Relaxed structures from a DFT study of a recoiling O atom in HfO2; monoclinic baddeleyite structure, axes a < b < c, β = 99°, bonded to 4 Hf, 192-atom cell at 0 K, 48° from pointing at a bonded neighbour, on a line that passes 0.4 Å from the O atom 2.7 Å ahead

They can include metastable forms, forms that only their symmetry keeps from distorting, and reference structures, such as a clean host or a free molecule. Many lattices were held, and may come from another functional. Learned potentials proposed many of the starting structures, and made any amorphous part.

A supercell after a recoil (64 Hf and 128 O atoms), relaxed in r2SCAN:
192
Lattice="8.4685 0 10.3744 6.806 -5.1587 -10.4056 10.183 10.3175 -0.0208" pbc="T T T"
Hf 10.593 -0.174 -9.341
Hf 15.684 4.987 -9.338
Hf 7.694 -2.728 -8.895
Hf 12.809 2.403 -8.912
O 14.491 3.508 -8.652
O 9.423 -1.676 -8.644
O 6.125 -3.844 -7.933
O 11.205 1.302 -7.937
O 11.723 -1.196 -7.72
O 16.79 3.992 -7.701
O 8.404 -3.339 -6.994
O 13.511 1.789 -7.02
Hf 10.155 -2.311 -6.743
Hf 15.267 2.835 -6.742
Hf 12.369 0.271 -6.315
Hf 17.451 5.444 -6.309
O 14.07 -0.803 -6.053
O 14.072 4.336 -6.051
O 8.974 -0.809 -6.032
O 19.241 4.532 -6.032
O 15.885 6.558 -5.357
O 10.812 -3.742 -5.319
O 10.778 1.389 -5.343
O 15.892 1.381 -5.341
O 6.171 -1.264 -5.079
O 11.297 -1.252 -5.119
O 11.286 3.886 -5.145
O 16.358 3.91 -5.043
O 13.173 6.174 -4.616
O 7.985 0.893 -4.39
O 13.114 0.947 -4.431
O 18.16 6.082 -4.385
Hf 9.715 -0.165 -4.151
Hf 14.855 -0.147 -4.182
Hf 9.7 4.985 -4.158
Hf 14.787 5.03 -4.158
Hf 4.575 -0.196 -4.082
Hf 19.898 5.041 -4.135
Hf 11.88 2.409 -3.753
Hf 11.919 7.544 -3.784
Hf 6.817 -2.708 -3.701
Hf 11.961 -2.721 -3.721
Hf 6.816 2.397 -3.691
Hf 17.047 2.381 -3.728
O 13.674 -1.648 -3.458
O 18.744 3.489 -3.468
O 13.57 3.564 -3.451
O 3.406 -1.668 -3.351
O 8.56 -1.653 -3.434
O 8.547 3.471 -3.443
O 10.328 1.304 -2.75
O 15.499 6.466 -2.763
O 10.389 -3.824 -2.733
O 5.252 1.272 -2.712
O 15.429 1.308 -2.73
O 10.36 6.471 -2.745
O 5.707 -1.252 -2.454
O 10.878 -1.179 -2.526
O 15.98 -1.179 -2.52
O 10.861 3.963 -2.544
O 21.041 3.972 -2.525
O 15.893 3.953 -2.333
O 12.815 6.593 -2.194
O 12.601 1.774 -1.855
O 17.811 6.963 -1.857
O 12.676 -3.334 -1.81
O 7.547 1.759 -1.788
O 17.779 1.768 -1.836
Hf 9.334 -2.285 -1.552
Hf 14.404 -2.276 -1.561
Hf 14.259 2.838 -1.633
Hf 19.497 2.838 -1.567
Hf 9.277 2.841 -1.545
Hf 14.233 7.865 -1.474
Hf 11.507 5.465 -1.171
Hf 16.686 5.535 -1.177
Hf 6.371 0.224 -1.097
Hf 11.469 0.265 -1.108
Hf 16.604 0.31 -1.101
Hf 21.714 5.443 -1.14
O 18.299 -0.795 -0.876
O 13.257 -0.723 -0.867
O 23.421 4.376 -0.886
O 2.976 -0.874 -0.785
O 8.109 -0.829 -0.836
O 18.27 4.3 -0.836
O 8.152 4.362 -0.844
O 13.305 4.322 -0.654
O 20.118 1.371 -0.155
O 20.119 6.537 -0.175
O 15.038 -3.731 -0.148
O 4.822 1.347 -0.127
O 9.903 1.372 -0.141
O 15.111 1.725 -0.094
O 15.111 6.357 -0.115
O 9.989 6.487 -0.145
O 20.62 3.88 0.049
O 5.275 -1.364 0.128
O 10.433 -1.276 0.061
O 15.509 -1.19 0.093
O 5.333 3.862 0.081
O 10.477 3.865 0.062
O 10.408 9.025 0.1
O 12.577 6.775 0.167
O 17.395 6.099 0.738
O 22.438 6.086 0.732
O 2.046 0.908 0.814
O 7.113 0.863 0.805
O 12.191 0.872 0.79
O 17.323 0.88 0.803
O 7.157 6.048 0.794
Hf 19.066 4.984 1.02
Hf 3.76 -0.184 1.098
Hf 8.838 -0.179 1.056
Hf 13.909 -0.168 1.069
Hf 8.909 4.995 1.068
Hf 13.512 5.218 1.234
Hf 11.061 -2.756 1.461
Hf 5.982 2.402 1.496
Hf 11.045 2.41 1.501
Hf 11.152 7.531 1.548
Hf 16.135 7.533 1.491
Hf 16.202 2.353 1.64
O 12.782 -1.654 1.736
O 7.691 3.471 1.735
O 17.838 3.505 1.742
O 7.672 -1.688 1.765
O 12.83 3.331 1.755
O 12.763 8.719 1.891
O 11.729 5.587 2.023
O 19.692 6.447 2.417
O 4.392 1.308 2.48
O 9.487 1.264 2.466
O 14.598 1.254 2.498
O 15.107 4 2.527
O 9.41 6.498 2.463
O 14.52 6.529 2.516
O 20.169 3.942 2.633
O 9.99 -1.228 2.666
O 15.073 -1.215 2.692
O 9.943 3.902 2.68
O 15.114 9.131 2.698
O 22.014 6.906 3.269
O 16.911 1.739 3.416
O 6.702 1.769 3.389
O 11.785 1.764 3.425
O 16.895 6.883 3.354
Hf 13.514 -2.329 3.639
Hf 13.51 2.81 3.635
Hf 18.648 2.857 3.638
Hf 18.592 7.996 3.617
Hf 8.426 2.843 3.66
O 11.648 7.267 3.719
Hf 13.497 8.073 3.748
Hf 20.846 5.427 4.012
Hf 10.738 5.456 3.971
Hf 10.616 0.243 4.091
Hf 15.696 0.222 4.127
Hf 5.546 0.27 4.103
Hf 15.704 5.412 4.073
O 17.434 4.333 4.334
O 12.43 4.377 4.337
O 12.32 -0.861 4.38
O 7.243 -0.835 4.374
O 19.252 6.516 5.011
O 9.057 1.367 5.058
O 14.137 1.362 5.075
O 14.168 6.54 5.089
O 14.7 3.861 5.237
O 9.55 -1.284 5.253
O 9.587 3.873 5.263
O 14.667 9.055 5.312
O 6.307 0.918 6.002
O 11.335 0.868 6
O 11.356 5.99 6.028
O 16.478 6.075 5.961
Hf 8.008 -0.17 6.262
Hf 13.097 4.985 6.253
Hf 10.205 2.417 6.678
Hf 15.312 7.575 6.695
O 11.96 3.434 6.928
O 17.031 8.642 6.955
O 8.639 1.304 7.664
O 13.746 6.456 7.667
O 14.241 3.95 7.863
O 19.346 9.096 7.865
O 10.944 1.765 8.59
O 16.049 6.936 8.588
Hf 12.657 2.829 8.842
Hf 17.773 8.008 8.852
Hf 9.775 0.259 9.302
Hf 14.89 5.412 9.283
